Relaxed structures: P213 CoSi(100) on P4/mmm FePt(001)

2 cells of CoSi(100) on 5 of FePt(001), with [01-1] along [120]; the film is strained by −1.5% and −1.5% in the plane and +1.4% along its normal. The learned potential PET-MAD placed the film on the substrate, for up to three pairs of terminations. DFT then relaxed up to 6 Å on each side of the interface, with the rest of the substrate held and the rest of the film rigid, and the same atoms of each slab alone.

The interface (24 Co, 20 Fe, 20 Pt and 24 Si atoms), relaxed in r2SCAN+rVV10:
88
Lattice="2.7272 5.4544 0 -5.4544 2.7272 0 0 0 40.32" pbc="T T F"
Pt -1.364 1.364 6.852
Pt -4.091 4.091 6.852
Pt -1.364 4.091 6.852
Pt 1.364 4.091 6.852
Pt -1.364 6.818 6.852
Fe 0 0 8.707
Fe -2.727 2.727 8.707
Fe 0 2.727 8.707
Fe -2.727 5.454 8.707
Fe 0 5.454 8.707
Pt -1.364 1.364 10.562
Pt -4.091 4.091 10.562
Pt -1.364 4.091 10.562
Pt 1.364 4.091 10.562
Pt -1.364 6.818 10.562
Fe 0 0 12.416
Fe -2.727 2.727 12.416
Fe 0 2.727 12.416
Fe -2.727 5.454 12.416
Fe 0 5.454 12.416
Pt -1.364 1.364 14.271
Pt -4.091 4.091 14.271
Pt -1.364 4.091 14.271
Pt 1.364 4.091 14.271
Pt -1.364 6.818 14.271
Fe -2.722 2.717 16.131
Fe -0.013 2.745 16.124
Fe -2.716 5.466 16.114
Fe 0.008 5.456 16.135
Fe -2.727 8.16 16.115
Pt -4.086 4.109 17.894
Pt -1.355 1.363 18.003
Pt -1.349 4.083 18.034
Pt 1.361 4.113 18.007
Pt -1.371 6.78 17.99
Fe -2.769 2.617 19.739
Fe -5.312 2.849 19.717
Fe -2.855 5.344 19.772
Fe 0.132 2.908 19.939
Fe -0.013 5.416 19.997
Si -0.689 1.512 21.584
Co 1.937 4.665 21.618
Co -2.062 3.456 21.674
Si -1.881 5.745 21.76
Si -4.111 2.677 22.189
Si -0.025 3.988 22.377
Co -3.982 5.001 22.503
Co 0.114 6.388 22.529
Co -0.258 0.722 23.748
Si -1.791 2.554 23.845
Co -1.634 4.82 23.838
Si -3.153 6.628 23.864
Co 0.232 3.135 24.719
Si -3.734 4.137 24.657
Si 0.36 5.531 24.674
Co -1.135 7.251 24.734
Co -2.087 3.328 26.019
Co 1.992 4.7 26.009
Si -0.579 1.514 26.074
Si -1.944 5.608 26.078
Si -4.085 2.619 26.892
Si 0.006 3.983 26.892
Co -3.961 4.976 26.939
Co 0.13 6.34 26.939
Co -0.273 0.715 28.234
Co -1.637 4.806 28.234
Si -1.789 2.531 28.284
Si -3.153 6.622 28.284
Co 0.23 3.159 29.142
Si -3.742 4.154 29.102
Si 0.349 5.518 29.102
Co -1.134 7.249 29.142
Co -2.105 3.327 30.409
Co 1.985 4.691 30.409
Si -0.586 1.519 30.489
Si -1.95 5.61 30.489
Si -4.083 2.613 31.318
Si 0.007 3.977 31.318
Co -3.96 4.973 31.301
Co 0.131 6.336 31.301
Co -0.309 0.706 32.585
Co -1.673 4.796 32.585
Si -1.803 2.515 32.826
Si -3.167 6.606 32.826
Co 0.263 3.152 33.423
Co -1.101 7.243 33.423
Si -3.746 4.086 33.492
Si 0.345 5.45 33.492

The strained slab of P213 CoSi(100) alone (24 Co and 24 Si atoms), relaxed in r2SCAN+rVV10:
48
Lattice="2.7272 5.4544 0 -5.4544 2.7272 0 0 0 25.6" pbc="T T F"
Si -0.523 1.675 6.885
Co -1.964 3.463 6.931
Co 2.126 4.827 6.931
Si -1.887 5.765 6.885
Si -3.987 2.725 7.553
Si 0.103 4.089 7.553
Co -3.893 5.066 7.755
Co 0.198 6.429 7.755
Co -0.164 0.826 9.039
Co -1.528 4.917 9.039
Si -1.674 2.634 9.055
Si -3.038 6.725 9.055
Co -3.749 1.882 9.937
Co 0.342 3.245 9.937
Si -3.62 4.239 9.883
Si 0.47 5.603 9.883
Co -1.977 3.414 11.233
Co 2.114 4.777 11.233
Si -0.47 1.6 11.283
Si -1.833 5.691 11.283
Si -3.974 2.706 12.105
Si 0.117 4.07 12.105
Co -3.85 5.063 12.152
Co 0.241 6.427 12.152
Co -0.163 0.802 13.448
Co -1.526 4.893 13.448
Si -1.679 2.618 13.497
Si -3.042 6.709 13.497
Si -3.631 4.242 14.315
Si 0.459 5.605 14.315
Co -3.751 1.882 14.356
Co 0.34 3.246 14.356
Co -1.995 3.414 15.623
Co 2.096 4.778 15.623
Si -0.476 1.606 15.702
Si -1.839 5.697 15.702
Si -3.973 2.701 16.531
Si 0.118 4.064 16.531
Co -3.849 5.06 16.514
Co 0.241 6.423 16.514
Co -0.199 0.793 17.799
Co -1.562 4.883 17.799
Si -1.693 2.603 18.039
Si -3.056 6.693 18.039
Co -3.717 1.876 18.637
Co 0.374 3.24 18.637
Si -3.635 4.173 18.705
Si 0.456 5.537 18.705
